Relaxed structures from a DFT study of a free-standing 1.48 nm diameter [110] nanowire of CuAl2 (I4/mcm); 102 atoms per repeat

They can include metastable forms, forms that only their symmetry keeps from distorting, and reference structures, such as a clean host or a free molecule. Many lattices were held, and may come from another functional.

A wire (68 Al and 34 Cu atoms), relaxed in PBEsol:
102
Lattice="8.4783 0 0 0 25.4 0 0 -12.7 21.9971" pbc="T F F"
Al 5.013 5.188 4.929
Al 7.711 5.188 4.93
Al 0.777 7.503 4.928
Al 3.474 7.502 4.928
Al 0.81 2.918 5.019
Al 3.438 2.92 5.019
Al 5.05 9.772 5.014
Al 7.679 9.772 5.014
Al 2.124 5.182 6.095
Al 6.364 7.51 6.094
Al 6.363 2.859 6.178
Al 2.126 9.833 6.175
Cu 4.331 1.576 7.016
Cu 8.394 1.576 7.015
Cu 0.095 11.119 7.009
Cu 4.156 11.118 7.009
Cu 0.013 3.984 7.143
Cu 4.235 3.983 7.144
Cu 0.005 6.347 7.086
Cu 4.245 6.346 7.086
Cu 4.254 8.709 7.14
Cu 8.477 8.711 7.14
Al 2.123 2.578 7.647
Al 6.365 10.117 7.64
Al 6.364 5.182 7.75
Al 2.125 7.512 7.748
Al 6.362 0.633 7.959
Al 2.125 12.062 7.953
Al 0.711 0.419 9.081
Al 3.535 0.417 9.08
Al 4.953 12.277 9.072
Al 7.776 12.28 9.072
Al 5.021 2.805 9.189
Al 7.702 2.807 9.187
Al 0.787 5.167 9.187
Al 3.456 5.166 9.187
Al 5.027 7.529 9.186
Al 7.696 7.531 9.184
Al 0.783 9.891 9.184
Al 3.464 9.89 9.182
Al 2.121 2.773 10.411
Al 6.36 9.926 10.404
Al 6.36 5.156 10.492
Al 2.121 7.543 10.49
Al 6.359 0.357 10.612
Al 2.121 12.346 10.606
Cu 4.273 -0.774 11.206
Cu 8.446 -0.772 11.204
Cu 0.032 13.474 11.196
Cu 4.21 13.473 11.195
Cu 0.002 1.62 11.266
Cu 4.237 1.621 11.267
Cu 4.248 3.995 11.274
Cu 8.472 3.996 11.272
Cu 0.001 6.35 11.278
Cu 4.24 6.35 11.278
Cu 0.009 8.706 11.269
Cu 4.233 8.705 11.268
Cu 0 11.081 11.26
Cu 4.243 11.08 11.259
Al 2.12 0.264 11.778
Al 6.361 12.434 11.772
Al 2.12 5.126 12.045
Al 6.359 7.577 12.043
Al 2.121 9.946 12.144
Al 6.359 2.756 12.151
Al 4.957 0.37 13.384
Al 7.761 0.368 13.381
Al 0.769 2.83 13.359
Al 3.469 2.829 13.359
Al 5.019 5.126 13.371
Al 7.697 5.126 13.37
Al 0.78 7.577 13.369
Al 3.458 7.578 13.369
Al 5.008 9.875 13.355
Al 7.708 9.875 13.354
Al 0.718 12.334 13.375
Al 3.522 12.335 13.373
Al 2.118 0.544 14.459
Al 6.357 12.161 14.453
Al 2.117 5.124 14.755
Al 6.356 7.582 14.753
Al 6.357 2.602 14.907
Al 2.117 10.103 14.899
Cu 4.236 6.354 15.333
Cu 8.476 6.353 15.332
Cu 0.109 1.518 15.379
Cu 4.126 1.517 15.38
Cu 4.347 11.189 15.373
Cu 8.366 11.189 15.373
Cu 4.268 3.912 15.559
Cu 8.445 3.91 15.558
Cu 0.028 8.796 15.554
Cu 4.206 8.796 15.554
Al 2.117 2.826 16.235
Al 6.356 5.15 16.189
Al 2.117 7.558 16.187
Al 6.357 9.883 16.229
Al 0.801 5.273 17.483
Al 3.43 5.274 17.483
Al 5.04 7.437 17.482
Al 7.669 7.435 17.48

A wire (68 Al and 34 Cu atoms), relaxed in PBEsol:
102
Lattice="8.4783 0 0 0 25.4 0 0 -12.7 21.9971" pbc="T F F"
Al 5.01 5.192 4.924
Al 7.708 5.192 4.924
Al 0.771 7.508 4.924
Al 3.468 7.508 4.924
Al 0.805 2.921 5.014
Al 3.434 2.921 5.014
Al 5.044 9.779 5.014
Al 7.673 9.779 5.014
Al 2.12 5.187 6.084
Al 6.359 7.512 6.084
Al 6.359 2.862 6.174
Al 2.12 9.837 6.174
Cu 4.329 1.58 7.014
Cu 8.388 1.58 7.014
Cu 0.09 11.12 7.014
Cu 4.149 11.12 7.014
Cu 0.01 3.987 7.137
Cu 4.23 3.987 7.137
Cu 0 6.35 7.08
Cu 4.239 6.35 7.08
Cu 4.249 8.713 7.137
Cu 8.469 8.713 7.137
Al 2.12 2.583 7.643
Al 6.359 10.117 7.643
Al 6.359 5.185 7.742
Al 2.12 7.514 7.742
Al 6.359 0.639 7.968
Al 2.12 12.061 7.968
Al 0.71 0.42 9.081
Al 3.529 0.42 9.081
Al 4.949 12.28 9.081
Al 7.768 12.28 9.081
Al 5.018 2.808 9.183
Al 7.699 2.808 9.183
Al 0.785 5.168 9.18
Al 3.454 5.168 9.18
Al 5.024 7.532 9.18
Al 7.693 7.532 9.18
Al 0.779 9.892 9.184
Al 3.46 9.892 9.184
Al 2.12 2.77 10.406
Al 6.359 9.93 10.406
Al 6.359 5.155 10.483
Al 2.12 7.545 10.483
Al 6.359 0.338 10.624
Al 2.12 12.362 10.624
Cu 4.256 -0.769 11.214
Cu 8.461 -0.769 11.214
Cu 0.017 13.469 11.214
Cu 4.222 13.469 11.214
Cu 0 1.619 11.265
Cu 4.24 1.619 11.265
Cu 4.248 3.995 11.265
Cu 8.47 3.995 11.265
Cu 0 6.35 11.27
Cu 4.239 6.35 11.27
Cu 0.008 8.706 11.266
Cu 4.231 8.706 11.266
Cu 0 11.081 11.266
Cu 4.239 11.081 11.266
Al 2.12 0.289 11.816
Al 6.359 12.411 11.816
Al 2.12 5.123 12.029
Al 6.359 7.577 12.029
Al 6.359 2.753 12.144
Al 2.12 9.947 12.144
Al 4.955 0.373 13.39
Al 7.763 0.373 13.39
Al 0.77 2.828 13.356
Al 3.469 2.828 13.356
Al 5.02 5.126 13.359
Al 7.697 5.126 13.359
Al 0.781 7.574 13.359
Al 3.458 7.574 13.359
Al 5.009 9.872 13.356
Al 7.709 9.872 13.356
Al 0.715 12.327 13.39
Al 3.524 12.327 13.39
Al 2.12 0.552 14.491
Al 6.359 12.148 14.492
Al 2.12 5.123 14.738
Al 6.359 7.577 14.738
Al 6.359 2.61 14.898
Al 2.12 10.09 14.898
Cu 0 6.35 15.321
Cu 4.239 6.35 15.321
Cu 0.107 1.527 15.389
Cu 4.132 1.527 15.389
Cu 4.346 11.173 15.389
Cu 8.371 11.173 15.389
Cu 4.269 3.916 15.547
Cu 8.448 3.916 15.547
Cu 0.03 8.784 15.548
Cu 4.209 8.784 15.548
Al 2.12 2.84 16.243
Al 6.359 5.151 16.178
Al 2.12 7.549 16.178
Al 6.359 9.86 16.243
Al 0.806 5.275 17.475
Al 3.433 5.275 17.475
Al 5.045 7.426 17.475
Al 7.672 7.426 17.475

A wire (68 Al and 34 Cu atoms), relaxed in r2SCAN:
102
Lattice="8.4783 0 0 0 25.4 0 0 -12.7 21.9971" pbc="T F F"
Al 0.813 2.934 5.036
Al 3.426 2.933 5.036
Al 5.012 5.189 4.952
Al 7.706 5.189 4.952
Al 0.773 7.511 4.953
Al 3.466 7.511 4.953
Al 5.052 9.766 5.037
Al 7.665 9.766 5.037
Al 2.12 5.191 6.127
Al 6.359 7.509 6.127
Al 6.359 2.862 6.212
Al 2.12 9.837 6.213
Cu 4.336 1.575 7.01
Cu 8.382 1.575 7.01
Cu 0.096 11.125 7.012
Cu 4.143 11.125 7.012
Cu 0 6.349 7.092
Cu 4.239 6.349 7.092
Cu 0.001 3.984 7.152
Cu 4.238 3.984 7.151
Cu 4.24 8.716 7.153
Cu 8.477 8.716 7.153
Al 2.12 2.567 7.619
Al 6.359 10.132 7.621
Al 6.359 5.2 7.757
Al 2.12 7.5 7.757
Al 6.359 0.655 7.993
Al 2.12 12.044 7.993
Al 0.689 0.45 9.092
Al 3.55 0.45 9.092
Al 4.929 12.249 9.093
Al 7.789 12.249 9.093
Al 5.02 2.828 9.196
Al 7.698 2.828 9.196
Al 0.787 5.172 9.19
Al 3.452 5.172 9.19
Al 5.026 7.528 9.191
Al 7.691 7.528 9.191
Al 0.781 9.872 9.197
Al 3.459 9.872 9.197
Al 2.12 2.803 10.375
Al 6.359 9.897 10.377
Al 6.359 5.168 10.488
Al 2.12 7.533 10.489
Al 6.359 0.397 10.641
Al 2.12 12.302 10.641
Cu 4.275 -0.754 11.22
Cu 8.442 -0.754 11.22
Cu 0.037 13.455 11.22
Cu 4.202 13.455 11.22
Cu 0.005 1.641 11.264
Cu 4.234 1.641 11.264
Cu 4.242 4.005 11.27
Cu 8.476 4.005 11.27
Cu 0 6.351 11.283
Cu 4.239 6.35 11.283
Cu 0.003 8.696 11.271
Cu 4.237 8.696 11.271
Cu 4.244 11.06 11.266
Cu 8.473 11.06 11.266
Al 2.12 0.292 11.718
Al 6.359 12.41 11.718
Al 2.12 5.132 12.036
Al 6.359 7.568 12.036
Al 6.359 2.797 12.127
Al 2.12 9.903 12.128
Al 4.952 0.401 13.374
Al 7.765 0.401 13.374
Al 0.769 2.854 13.356
Al 3.47 2.854 13.356
Al 5.025 5.133 13.364
Al 7.693 5.133 13.364
Al 0.786 7.567 13.365
Al 3.454 7.567 13.365
Al 5.008 9.845 13.357
Al 7.71 9.845 13.357
Al 0.714 12.3 13.375
Al 3.526 12.3 13.375
Al 2.12 0.582 14.408
Al 6.359 12.119 14.408
Al 2.12 5.129 14.74
Al 6.359 7.571 14.74
Al 6.359 2.619 14.858
Al 2.12 10.081 14.86
Cu 0 6.35 15.324
Cu 4.239 6.35 15.324
Cu 0.112 1.524 15.37
Cu 4.127 1.524 15.37
Cu 4.352 11.177 15.372
Cu 8.366 11.177 15.372
Cu 4.27 3.912 15.556
Cu 8.448 3.912 15.556
Cu 0.031 8.788 15.557
Cu 4.208 8.788 15.557
Al 6.359 5.159 16.145
Al 2.12 7.541 16.145
Al 2.12 2.838 16.205
Al 6.359 9.862 16.205
Al 0.813 5.291 17.476
Al 3.426 5.291 17.476
Al 5.052 7.408 17.477
Al 7.665 7.408 17.477
